Relaxed structures from a DFT study of an O vacancy holding one H in amorphous In-Ga oxide (In:Ga = 3:1)

They can include metastable forms and reference structures, such as a clean host or a free molecule. Learned potentials proposed many of the starting structures, and made any amorphous part.

A periodic cell (Ga18HIn54O107, charge +1), relaxed in HSE06:
180
Lattice="13.2457 0 0 0 13.2457 0 0 0 13.2457" pbc="T T T"
O 8.418 9.756 0.006
O 5.501 11.87 0.032
O 9.94 5 0.05
O 8.046 6.925 0.078
In 3.605 8.299 0.088
Ga 2.298 5.267 0.206
O 1.89 11.375 0.33
In 13.079 11.356 0.333
O 6.413 1.274 0.366
Ga 7.102 8.47 0.397
O 3.478 0.311 0.495
In 12.018 5.007 0.513
O 11.765 9.707 0.494
In 12.824 1.758 0.657
O 3.426 3.51 1.004
O 6.473 3.851 1.016
O 11.886 13.138 1.079
In 9.729 0.345 1.226
In 8.128 5.209 1.185
O 3.573 6.206 1.205
O 9.024 2.401 1.348
O 0.844 4.835 1.308
In 5.238 13.149 1.682
O 1.175 1.279 1.885
Ga 7.216 2.33 1.936
O 12.066 3.332 1.948
In 12.369 8.295 1.913
O 8.49 12.118 1.903
O 1.138 8.625 1.964
In 9.053 10.111 2.044
In 2.128 12.617 1.977
O 11.679 6.379 2.07
O 3.919 8.801 2.091
O 7.201 9.011 2.13
In 4.908 4.947 2.224
O 0.301 11.555 2.536
In 2.851 2.359 2.634
O 6.675 6.04 2.589
In 2.33 7.136 2.769
O 10.299 8.498 2.79
O 6.61 0.899 3.007
O 9.415 4.954 2.961
O 5.616 11.558 3.002
Ga 0.25 4.364 3.066
O 3.562 0.493 3.195
In 10.381 2.994 3.199
Ga 4.472 10.154 3.166
In 11.941 12.695 3.222
O 10.372 0.879 3.267
Ga 10.306 6.595 3.365
O 10.666 11.067 3.4
O 2.927 11.188 3.541
O 4.425 3.372 3.614
O 7.249 3.273 3.676
In 1.144 9.987 3.716
O 3.732 5.94 3.822
O 0.816 5.987 3.818
In 7.454 12.262 3.752
O 1.639 3.325 3.98
In 6.982 8.353 4.03
O 12.637 8.745 4.066
In 7.625 5.222 4.259
Ga 10.992 9.522 4.284
O 12.373 3.574 4.389
O 8.688 7.139 4.36
O 7.982 10.249 4.4
In 5.739 2.168 4.701
O 2.192 8.416 4.735
O 5.131 9.293 4.739
O 12.573 0.388 4.952
O 11.132 6.302 5.108
In 3.423 12.691 5.068
In 3.075 4.381 5.213
O 9.883 2.887 5.283
O 6.103 6.819 5.307
In 4.036 7.431 5.255
O 5.366 0.196 5.42
In 0.469 2.155 5.4
In 0.058 6.991 5.414
O 0.842 10.927 5.625
O 8.485 12.79 5.593
In 10.477 0.851 5.925
O 10.28 9.239 5.909
O 1.984 0.693 6.05
In 11.488 4.253 6.08
O 4.378 3.123 6.328
O 8.165 5.278 6.301
In 9.563 7.263 6.286
In 8.704 10.658 6.311
O 2.829 6.058 6.395
O 6.824 2.339 6.575
O 3.444 11.244 6.617
In 0.098 12.531 6.628
In 1.954 9.536 6.741
In 6.842 0.118 6.838
O 1.639 3.384 6.752
O 12.142 2.148 6.885
O 0.263 8.361 6.897
In 5.126 10.033 6.887
O 11.219 12.34 6.913
In 8.672 3.28 7.014
O 12.962 5.472 7.019
Ga 6.812 6.416 6.989
O 3.831 8.432 7.151
O 6.789 11.12 7.239
O 7.762 7.931 7.393
In 3.009 1.962 7.605
Ga 5.778 3.58 7.692
O 9.464 1.45 7.757
O 5.482 5.465 7.779
O 10.431 4.213 7.868
Ga 0.947 4.503 8.055
In 3.653 6.512 8.237
O 10.39 7.401 8.206
In 12.104 8.607 8.326
O 9.369 10.335 8.252
O 4.131 0.394 8.405
Ga 10.692 11.575 8.511
O 0.931 12.602 8.522
O 7.472 3.835 8.667
In 3.068 11.933 8.697
O 6.852 0.086 8.843
In 11.239 2.296 8.797
O 2.066 10.001 8.926
O 4.759 2.808 8.98
O 12.133 10.521 8.989
O 2.345 5.152 9.101
In 11.458 5.65 9.062
O 4.676 10.431 9.069
O 12.84 3.96 9.309
In 8.713 8.473 9.284
O 2.003 2.331 9.477
O 12.835 7.087 9.476
In 6.446 11.392 9.639
O 10.15 12.819 9.72
O 4.571 7.587 9.757
In 8.487 0.819 9.909
Ga 5.151 1.12 9.887
Ga 3.514 9.127 9.993
Ga 8.517 4.166 10.084
H 2.169 7.884 10.065
In 0.579 10.915 10.205
In 0.946 0.706 10.273
O 12.181 1.192 10.255
O 9.593 2.565 10.268
In 3.477 3.849 10.335
O 7.809 6.817 10.325
O 10.023 5.179 10.434
O 7.624 9.874 10.414
O 2.245 12.277 10.697
O 5.077 12.685 10.835
O 6.737 1.54 10.954
In 5.911 6.718 11.086
O 10.218 8.313 11.084
In 0.712 7.334 11.179
In 0.186 3.706 11.274
O 5.096 4.845 11.342
Ga 11.167 13.026 11.273
O 4.28 2.153 11.441
O 13.123 9.314 11.394
O 7.802 12.373 11.363
O 12.832 12.226 11.634
O 3.456 9.716 11.747
Ga 8.612 10.754 11.738
O 10.417 11.117 11.731
In 9.38 6.552 11.816
O 7.948 4.012 11.851
O 12.83 5.681 11.946
Ga 11.338 9.521 11.892
O 2.138 4.144 11.958
O 0.909 1.736 12.194
In 6.073 3.137 12.243
Ga 6.369 13.19 12.218
In 3.581 11.781 12.297
O 10.061 0.797 12.445
In 9.782 2.963 12.418
O 11.882 3.122 12.575
O 2.088 7.014 12.661
O 5.599 7.994 12.717
In 2.818 2.076 12.863

A periodic cell (Ga18HIn54O107, charge +1), relaxed in r2SCAN:
180
Lattice="13.2457 0 0 0 13.2457 0 0 0 13.2457" pbc="T T T"
O 10.049 4.991 0.086
In 3.769 8.133 0.167
Ga 7.278 8.458 0.326
O 1.887 11.317 0.267
In 13.04 11.487 0.345
O 6.507 1.221 0.377
O 3.506 0.263 0.493
In 12.098 5.033 0.564
In 12.873 1.762 0.67
O 11.527 10.097 0.775
O 3.463 6.139 0.915
O 6.492 3.817 1.005
O 3.707 3.27 1.108
In 8.133 5.183 1.069
O 11.875 13.194 1.104
In 9.718 0.422 1.214
O 9.05 2.463 1.391
O 0.989 5.121 1.47
In 12.264 8.25 1.734
In 5.3 13.144 1.671
O 1.206 1.224 1.912
O 1.083 8.497 1.901
O 8.537 12.117 1.854
Ga 7.24 2.341 1.972
O 12.18 3.357 1.96
O 7.39 9.089 2.019
In 9.279 10.178 1.994
In 2.168 12.557 1.969
In 4.826 4.906 2.082
O 4.035 8.775 2.082
O 11.798 6.262 2.265
O 6.62 6.077 2.433
O 0.319 11.546 2.536
In 2.043 6.789 2.595
In 2.884 2.292 2.707
O 10.333 8.456 2.782
O 9.371 4.958 2.928
O 6.658 0.891 3.035
O 5.678 11.54 2.972
Ga 0.192 4.332 3.14
Ga 4.502 10.17 3.112
O 3.63 0.422 3.191
In 10.366 3.019 3.211
In 11.943 12.686 3.241
O 10.376 0.888 3.287
Ga 10.315 6.549 3.381
O 2.934 11.132 3.514
O 10.656 11.07 3.543
O 3.643 5.94 3.64
O 7.216 3.289 3.686
O 4.396 3.421 3.7
In 1.147 9.904 3.662
In 7.517 12.242 3.735
In 7.009 8.406 3.922
O 1.59 3.256 3.979
O 12.661 8.682 4.049
O 0.825 5.825 4.063
In 7.53 5.269 4.176
O 8.663 7.151 4.309
Ga 11.043 9.464 4.305
O 12.304 3.497 4.417
O 7.992 10.257 4.462
In 5.711 2.176 4.726
O 5.158 9.296 4.683
O 2.118 8.402 4.807
O 12.537 0.347 5.003
O 11.098 6.279 5.141
In 3.989 7.44 5.082
In 3.421 12.66 5.079
In 3.026 4.367 5.181
O 6.061 6.785 5.19
O 9.833 2.908 5.301
O 5.371 0.181 5.434
In 0.447 2.101 5.434
In 0.033 7.048 5.468
O 0.856 10.899 5.6
O 8.538 12.822 5.574
In 10.44 0.866 5.923
O 10.338 9.19 5.947
O 2.033 0.725 5.997
In 11.472 4.268 6.095
O 8.122 5.33 6.272
O 2.828 6.074 6.308
In 9.497 7.227 6.263
In 8.835 10.706 6.332
O 4.338 3.14 6.38
O 6.814 2.375 6.577
O 3.469 11.181 6.611
In 0.011 12.425 6.649
In 1.966 9.48 6.732
In 6.897 0.162 6.807
O 1.589 3.384 6.773
In 5.229 10.019 6.796
O 12.097 2.148 6.913
Ga 6.742 6.459 6.908
O 11.118 12.281 6.921
In 8.647 3.351 7.042
O 0.219 8.374 7.005
O 12.923 5.527 7.112
O 3.95 8.388 7.105
O 7.659 7.999 7.339
O 6.864 11.163 7.263
In 2.954 1.948 7.635
Ga 5.766 3.587 7.707
O 9.401 1.474 7.761
O 5.491 5.483 7.79
O 10.402 4.276 7.872
Ga 0.938 4.512 8.075
In 3.661 6.484 8.145
O 10.324 7.37 8.177
In 11.933 8.718 8.307
O 9.455 10.296 8.309
O 1.009 12.703 8.418
O 4.053 0.379 8.457
Ga 10.72 11.604 8.611
O 7.454 3.814 8.737
In 2.991 11.884 8.653
O 6.798 0.199 8.82
In 11.221 2.365 8.824
O 4.738 2.799 8.985
In 11.502 5.716 9.011
O 2.131 9.785 8.977
O 4.748 10.463 9.007
O 12.264 10.628 8.976
O 2.362 5.158 9.085
O 12.825 4.021 9.324
In 8.639 8.404 9.257
O 1.913 2.339 9.584
In 6.498 11.465 9.556
O 12.679 7.299 9.673
O 10.158 12.93 9.713
In 8.481 1.004 9.809
Ga 3.701 9.187 9.833
Ga 5.147 1.119 9.875
O 4.366 7.502 9.865
Ga 8.402 4.583 10.114
O 7.772 6.534 10.12
O 9.605 2.711 10.226
In 0.922 0.538 10.294
O 12.218 1.302 10.315
In 3.493 3.847 10.344
O 7.505 9.82 10.383
O 10.137 5.252 10.505
In 0.521 10.538 10.516
O 2.211 12.082 10.677
O 5.086 12.683 10.825
O 10.021 8.476 10.905
O 6.758 1.538 10.973
In 5.948 6.677 11.064
In 0.293 3.469 11.182
O 7.803 12.369 11.249
O 5.112 4.831 11.35
Ga 11.155 13.086 11.278
O 4.306 2.121 11.439
In 0.16 7.66 11.559
Ga 8.607 10.766 11.562
O 10.415 11.136 11.649
O 12.829 12.276 11.608
O 3.466 9.687 11.709
O 7.964 4.092 11.895
In 9.807 6.665 11.949
H 2.5 9.657 11.856
O 2.206 4.053 12.016
O 0.976 1.605 12.239
In 6.105 3.118 12.249
O 0.067 5.568 12.161
Ga 6.424 13.189 12.192
In 9.858 3.05 12.299
In 3.619 11.913 12.283
O 10.061 0.867 12.432
O 2.081 7.334 12.37
Ga 10.741 9.439 12.39
O 11.977 3.162 12.579
O 5.727 8.082 12.627
In 2.871 2.094 12.906
O 11.609 7.746 12.879
Ga 1.931 5.561 13.069
O 8.755 9.664 13.111
O 8.13 6.901 13.152
O 5.558 11.84 13.243

A periodic cell (Ga18HIn54O107, charge +1), relaxed in HSE06:
180
Lattice="13.2457 0 0 0 13.2457 0 0 0 13.2457" pbc="T T T"
O 10.059 4.957 0.073
In 3.79 8.121 0.172
Ga 7.295 8.421 0.337
O 1.866 11.346 0.272
O 6.488 1.205 0.365
In 13.029 11.498 0.359
O 3.492 0.273 0.486
In 12.095 5.019 0.588
In 12.882 1.764 0.662
O 11.55 10.085 0.762
O 3.467 6.142 0.93
O 6.494 3.796 0.98
O 3.674 3.28 1.123
In 8.14 5.147 1.063
O 11.895 13.206 1.116
In 9.736 0.427 1.22
O 9.041 2.448 1.415
O 0.995 5.123 1.495
In 12.256 8.257 1.734
In 5.283 13.149 1.661
O 1.214 1.239 1.893
O 1.062 8.483 1.939
O 8.56 12.124 1.862
Ga 7.232 2.334 1.97
O 12.19 3.356 1.969
O 4.035 8.822 2.049
O 7.394 9.06 2.028
In 9.257 10.176 2
In 2.157 12.569 1.969
In 4.82 4.896 2.084
O 11.774 6.282 2.245
O 6.62 6.024 2.417
In 2.027 6.78 2.61
O 0.322 11.558 2.553
In 2.876 2.294 2.715
O 10.332 8.468 2.777
O 9.379 4.951 2.924
O 6.64 0.893 3.027
O 5.673 11.559 2.967
Ga 4.496 10.189 3.11
O 3.61 0.426 3.181
In 10.372 3.01 3.216
Ga 0.203 4.323 3.157
O 10.399 0.893 3.27
In 11.947 12.692 3.253
Ga 10.307 6.554 3.379
O 2.927 11.147 3.52
O 10.668 11.074 3.513
O 3.637 5.947 3.637
O 7.199 3.294 3.681
O 4.39 3.417 3.705
In 1.142 9.908 3.672
In 7.515 12.259 3.718
In 7.021 8.427 3.943
O 1.597 3.257 3.997
O 0.799 5.837 4.071
O 12.65 8.693 4.072
In 7.542 5.27 4.159
O 8.664 7.15 4.307
Ga 11.031 9.479 4.295
O 12.311 3.493 4.427
O 7.98 10.278 4.439
In 5.717 2.194 4.733
O 5.155 9.305 4.673
O 2.135 8.423 4.806
O 12.542 0.352 5.015
O 11.093 6.277 5.144
In 3.994 7.447 5.072
In 3.417 12.679 5.071
In 3.044 4.363 5.186
O 6.073 6.815 5.182
O 9.848 2.888 5.304
O 5.348 0.216 5.441
In 0.453 2.105 5.454
In 13.237 7.049 5.465
O 0.833 10.882 5.618
O 8.519 12.817 5.575
O 10.281 9.208 5.908
O 2.042 0.739 5.995
In 10.455 0.87 5.956
In 11.48 4.258 6.099
O 8.124 5.309 6.24
O 2.879 6.069 6.293
In 9.517 7.245 6.263
In 8.784 10.7 6.322
O 4.349 3.145 6.384
O 6.822 2.372 6.584
O 3.445 11.204 6.604
In 0.014 12.421 6.649
In 1.962 9.477 6.723
In 6.877 0.154 6.797
O 1.6 3.383 6.78
In 5.181 10.042 6.781
O 12.106 2.163 6.923
Ga 6.764 6.445 6.885
O 11.146 12.31 6.949
In 8.655 3.347 7.038
O 0.24 8.342 7.012
O 12.921 5.508 7.122
O 3.94 8.399 7.098
O 6.824 11.152 7.231
O 7.711 7.953 7.347
In 2.972 1.954 7.628
Ga 5.779 3.589 7.712
O 9.418 1.484 7.765
O 5.506 5.487 7.774
O 10.411 4.272 7.864
Ga 0.942 4.499 8.088
In 3.679 6.48 8.128
O 10.375 7.392 8.169
O 9.408 10.32 8.284
In 12.021 8.674 8.377
O 1.003 12.706 8.414
O 4.042 0.382 8.466
Ga 10.703 11.583 8.603
In 2.974 11.896 8.65
O 7.473 3.838 8.723
O 6.817 0.168 8.805
In 11.227 2.362 8.828
O 4.751 2.797 8.985
In 11.496 5.699 9.008
O 2.127 9.805 8.961
O 4.737 10.481 9.002
O 12.234 10.597 9.006
O 2.387 5.152 9.065
In 8.661 8.408 9.254
O 12.835 4.018 9.351
O 1.931 2.34 9.566
In 6.491 11.46 9.556
O 12.7 7.238 9.716
O 10.125 12.892 9.725
In 8.482 0.996 9.795
O 4.352 7.515 9.842
Ga 3.69 9.201 9.815
Ga 5.139 1.115 9.879
Ga 8.37 4.631 10.114
O 7.742 6.548 10.12
O 9.625 2.679 10.221
In 0.923 0.566 10.278
O 12.209 1.254 10.283
In 3.499 3.844 10.336
O 7.513 9.822 10.362
O 10.112 5.271 10.488
In 0.513 10.564 10.536
O 2.193 12.101 10.676
O 5.073 12.684 10.824
O 10.009 8.458 10.916
O 6.755 1.526 10.951
In 5.916 6.682 11.034
In 0.309 3.518 11.213
O 5.129 4.824 11.315
O 7.774 12.348 11.265
Ga 11.148 13.08 11.267
O 4.311 2.135 11.444
In 0.176 7.668 11.586
Ga 8.593 10.756 11.567
O 12.814 12.268 11.627
O 3.463 9.681 11.698
O 10.397 11.123 11.66
H 2.503 9.616 11.843
O 7.975 4.072 11.876
O 2.223 4.079 12.01
In 9.835 6.655 11.967
O 0.985 1.643 12.222
In 6.122 3.111 12.224
O 0.074 5.572 12.209
Ga 6.401 13.177 12.19
In 9.877 3.042 12.266
In 3.592 11.917 12.284
O 10.087 0.87 12.449
O 2.084 7.34 12.402
Ga 10.737 9.437 12.391
O 11.99 3.159 12.579
O 5.745 8.035 12.635
In 2.88 2.105 12.905
O 11.614 7.75 12.871
Ga 1.939 5.565 13.095
O 8.745 9.655 13.12
O 8.187 6.885 13.195
O 5.513 11.844 13.242

A periodic cell (Ga18HIn54O107, charge +1), relaxed in r2SCAN:
180
Lattice="13.2457 0 0 0 13.2457 0 0 0 13.2457" pbc="T T T"
O 10.062 4.95 0.088
O 8.301 6.952 0.053
Ga 7.304 8.444 0.327
O 3.407 0.028 0.416
O 6.462 1.261 0.364
O 1.75 11.053 0.357
In 12.844 11.521 0.391
In 12.107 5.036 0.545
In 12.864 1.783 0.649
O 11.424 10.08 0.831
H 1.746 10.162 0.77
O 3.489 6.164 0.881
O 6.497 3.852 1.01
O 3.779 3.177 1.063
In 8.155 5.184 1.091
O 11.834 0.005 1.162
In 9.679 0.446 1.232
O 9.029 2.472 1.404
O 1.001 5.173 1.454
In 5.277 13.141 1.637
O 1.259 1.257 1.815
In 12.239 8.233 1.75
O 1.052 8.604 1.86
O 3.9 8.863 1.939
O 8.526 12.128 1.873
Ga 7.214 2.359 1.977
O 12.197 3.369 1.951
O 7.359 9.12 2.011
In 9.262 10.181 1.991
In 2.13 12.572 1.997
In 4.832 4.942 2.055
O 11.794 6.24 2.278
O 6.627 6.103 2.456
In 2.091 6.887 2.531
O 0.279 11.595 2.536
In 2.888 2.337 2.702
O 10.312 8.444 2.795
O 9.368 4.957 2.947
O 6.628 0.896 3.015
O 5.622 11.549 2.964
O 3.624 0.448 3.148
Ga 0.189 4.411 3.122
Ga 4.467 10.153 3.06
In 10.377 3.038 3.217
O 10.339 0.911 3.333
In 11.887 12.704 3.288
Ga 10.306 6.548 3.398
O 2.899 11.148 3.488
O 3.646 5.984 3.613
O 10.638 11.067 3.552
O 7.208 3.295 3.693
O 4.396 3.465 3.686
In 1.101 9.942 3.71
In 7.47 12.242 3.737
In 7.001 8.394 3.906
O 1.583 3.3 3.955
O 0.849 5.907 4.011
O 12.646 8.689 4.046
In 7.52 5.274 4.195
O 8.655 7.151 4.329
Ga 11.019 9.456 4.306
O 12.31 3.556 4.403
O 7.957 10.262 4.46
O 5.128 9.283 4.622
In 5.7 2.198 4.725
O 2.112 8.434 4.798
O 12.557 0.382 4.997
In 3.977 7.447 5.085
In 3.439 12.668 5.055
In 3.031 4.391 5.17
O 11.101 6.296 5.152
O 6.053 6.792 5.211
O 9.837 2.934 5.308
O 5.382 0.19 5.411
In 0.448 2.144 5.415
In 0.055 7.055 5.474
O 0.843 10.914 5.624
O 8.539 12.824 5.567
O 2.047 0.748 5.948
In 10.437 0.885 5.923
O 10.31 9.198 5.939
In 11.465 4.286 6.098
O 8.116 5.334 6.287
O 2.804 6.084 6.308
In 9.5 7.236 6.281
In 8.822 10.71 6.327
O 4.342 3.148 6.364
O 6.813 2.384 6.578
O 3.471 11.192 6.588
In 0.041 12.477 6.654
In 6.904 0.176 6.795
O 1.601 3.388 6.762
In 1.973 9.494 6.754
In 5.22 10.019 6.785
O 12.103 2.172 6.901
Ga 6.737 6.465 6.923
O 11.16 12.316 6.929
O 0.227 8.386 7.009
In 8.646 3.359 7.051
O 12.935 5.528 7.105
O 3.946 8.39 7.075
O 6.86 11.166 7.237
O 7.669 7.994 7.367
In 2.953 1.935 7.623
Ga 5.763 3.597 7.711
O 9.409 1.48 7.759
O 5.479 5.493 7.806
O 10.401 4.285 7.878
Ga 0.944 4.508 8.07
In 3.641 6.504 8.15
O 10.354 7.39 8.186
O 9.472 10.314 8.3
O 4.06 0.371 8.449
In 11.981 8.729 8.363
O 1.076 12.766 8.396
Ga 10.763 11.599 8.604
O 7.452 3.829 8.74
In 3.012 11.867 8.665
O 6.811 0.201 8.805
In 11.232 2.366 8.821
O 4.734 2.791 8.975
In 11.512 5.716 9.012
O 2.158 9.795 9
O 4.763 10.454 8.975
O 12.308 10.643 9.028
O 2.364 5.148 9.085
O 12.827 4.005 9.314
In 8.666 8.419 9.265
In 6.516 11.457 9.522
O 1.915 2.339 9.573
O 12.715 7.271 9.674
O 10.165 12.906 9.715
In 8.495 0.986 9.804
O 4.372 7.512 9.846
Ga 5.155 1.113 9.862
Ga 3.731 9.225 9.947
Ga 8.415 4.571 10.119
O 9.609 2.7 10.222
O 7.814 6.535 10.158
In 0.941 0.529 10.293
O 12.223 1.259 10.29
In 3.476 3.813 10.347
O 7.539 9.847 10.38
O 10.158 5.228 10.51
In 0.621 10.485 10.612
O 2.217 12.071 10.719
O 5.133 12.665 10.794
O 10.052 8.456 10.902
O 6.763 1.556 10.958
In 5.937 6.637 10.992
In 0.311 3.482 11.176
O 7.844 12.412 11.229
O 5.098 4.803 11.327
Ga 11.168 13.086 11.27
O 4.296 2.072 11.436
In 0.175 7.663 11.565
Ga 8.618 10.806 11.568
O 3.64 9.703 11.721
O 10.435 11.138 11.685
O 12.843 12.28 11.684
O 7.958 4.096 11.897
In 9.823 6.641 11.948
O 2.215 4.013 12.041
O 0.061 5.551 12.137
O 0.965 1.59 12.216
In 3.762 11.736 12.199
Ga 6.46 13.222 12.168
In 9.858 3.045 12.293
In 6.088 3.121 12.256
O 2.083 7.287 12.33
O 10.075 0.866 12.445
Ga 10.712 9.417 12.4
O 11.981 3.155 12.552
O 5.805 7.943 12.634
In 2.868 1.982 12.909
O 11.623 7.746 12.897
Ga 1.954 5.546 13.054
O 8.742 9.683 13.099
In 3.791 8.178 13.233
O 5.668 11.863 13.233

A periodic cell (Ga18HIn54O107, charge +1), relaxed in HSE06:
180
Lattice="13.2457 0 0 0 13.2457 0 0 0 13.2457" pbc="T T T"
O 8.3 6.917 0.041
O 10.069 4.928 0.077
Ga 7.312 8.412 0.335
O 3.392 0.023 0.404
O 6.445 1.252 0.352
O 1.714 11.06 0.371
In 12.826 11.525 0.412
In 12.875 1.782 0.642
In 12.105 5.02 0.576
O 11.422 10.075 0.823
H 1.73 10.176 0.786
O 3.487 6.174 0.898
O 6.498 3.832 0.988
O 3.741 3.186 1.075
In 8.157 5.156 1.085
O 11.855 0.017 1.183
In 9.703 0.454 1.245
O 9.024 2.455 1.435
O 1.008 5.165 1.48
In 5.269 13.141 1.627
In 12.231 8.241 1.75
O 1.272 1.263 1.793
O 1.034 8.584 1.893
O 3.897 8.922 1.907
O 8.56 12.13 1.876
Ga 7.209 2.354 1.977
O 12.207 3.362 1.963
O 7.391 9.083 2.02
In 9.269 10.179 1.976
In 2.124 12.576 1.991
In 4.824 4.936 2.054
O 11.772 6.264 2.257
O 6.627 6.052 2.437
In 2.066 6.868 2.547
O 0.284 11.603 2.556
In 2.885 2.333 2.711
O 10.317 8.454 2.796
O 9.377 4.952 2.94
O 6.62 0.893 3.005
O 5.628 11.562 2.957
O 3.614 0.446 3.13
Ga 0.207 4.385 3.144
Ga 4.462 10.174 3.063
In 10.383 3.031 3.227
O 10.368 0.915 3.335
In 11.898 12.709 3.308
Ga 10.303 6.552 3.397
O 10.656 11.071 3.529
O 2.892 11.166 3.496
O 3.638 5.991 3.609
O 7.19 3.302 3.688
O 4.389 3.463 3.688
In 1.101 9.942 3.723
In 7.479 12.251 3.714
In 7.022 8.425 3.931
O 1.594 3.29 3.974
O 0.823 5.906 4.023
O 12.64 8.699 4.068
In 7.53 5.279 4.176
O 8.66 7.151 4.327
Ga 11.012 9.469 4.301
O 12.322 3.538 4.418
O 7.948 10.285 4.452
O 5.129 9.291 4.611
In 5.706 2.219 4.734
O 2.129 8.449 4.796
O 12.569 0.372 5.023
In 3.438 12.69 5.047
In 3.985 7.453 5.073
In 3.045 4.386 5.176
O 11.099 6.291 5.154
O 6.069 6.824 5.198
O 9.853 2.92 5.314
O 5.359 0.23 5.421
In 0.46 2.134 5.444
In 0.015 7.051 5.472
O 0.821 10.89 5.646
O 8.517 12.823 5.565
O 2.077 0.775 5.942
In 10.446 0.887 5.947
O 10.265 9.215 5.911
In 11.479 4.272 6.103
O 8.117 5.316 6.255
O 2.862 6.078 6.295
In 9.519 7.251 6.28
In 8.784 10.712 6.322
O 4.355 3.156 6.367
O 6.823 2.386 6.584
O 3.449 11.212 6.578
In 1.971 9.482 6.747
In 0.018 12.442 6.669
In 6.887 0.174 6.784
O 1.61 3.388 6.771
In 5.176 10.042 6.774
O 12.11 2.177 6.913
Ga 6.759 6.454 6.899
O 11.158 12.326 6.949
In 8.657 3.358 7.05
O 0.25 8.348 7.018
O 12.936 5.509 7.115
O 3.941 8.399 7.064
O 6.821 11.158 7.212
O 7.715 7.954 7.369
In 2.976 1.944 7.614
Ga 5.777 3.601 7.716
O 9.422 1.487 7.758
O 5.495 5.498 7.786
O 10.414 4.279 7.87
Ga 0.949 4.497 8.086
In 3.663 6.501 8.137
O 10.397 7.408 8.177
O 9.422 10.333 8.282
In 12.054 8.688 8.413
O 1.064 12.769 8.385
O 4.046 0.375 8.464
Ga 10.738 11.576 8.605
O 7.469 3.849 8.728
In 2.991 11.877 8.655
O 6.829 0.176 8.789
In 11.241 2.357 8.826
O 4.747 2.792 8.976
In 11.5 5.7 9.011
O 2.153 9.813 8.986
O 4.747 10.473 8.971
O 12.281 10.616 9.034
O 2.389 5.145 9.067
O 12.836 4.005 9.343
In 8.677 8.418 9.26
In 6.507 11.453 9.512
O 1.936 2.344 9.551
O 12.72 7.219 9.714
O 10.148 12.881 9.725
In 8.497 0.977 9.791
O 4.356 7.526 9.832
Ga 5.149 1.112 9.864
Ga 3.715 9.241 9.939
Ga 8.365 4.636 10.119
O 7.759 6.546 10.14
O 9.639 2.657 10.216
In 0.952 0.56 10.271
O 12.227 1.217 10.263
In 3.484 3.813 10.342
O 7.539 9.851 10.356
O 10.12 5.249 10.492
In 0.606 10.507 10.627
O 2.198 12.088 10.712
O 5.131 12.665 10.789
O 6.76 1.545 10.939
O 10.026 8.431 10.91
In 5.902 6.656 10.992
In 0.323 3.527 11.208
O 7.83 12.401 11.238
O 5.119 4.798 11.3
Ga 11.169 13.087 11.263
O 4.299 2.085 11.441
In 0.186 7.671 11.584
Ga 8.602 10.795 11.565
O 3.639 9.713 11.716
O 10.416 11.117 11.676
O 12.823 12.268 11.711
O 7.971 4.069 11.876
O 2.227 4.041 12.03
In 9.852 6.632 11.97
O 0.977 1.625 12.2
In 6.104 3.115 12.235
O 0.063 5.56 12.19
In 3.757 11.744 12.182
Ga 6.451 13.217 12.165
In 9.879 3.041 12.253
O 2.08 7.295 12.358
Ga 10.703 9.414 12.389
O 10.108 0.872 12.467
O 11.994 3.154 12.559
O 5.799 7.933 12.646
In 2.876 1.984 12.91
O 11.623 7.76 12.888
Ga 1.961 5.553 13.078
O 8.73 9.668 13.096
In 3.787 8.193 13.242
O 5.641 11.872 13.228
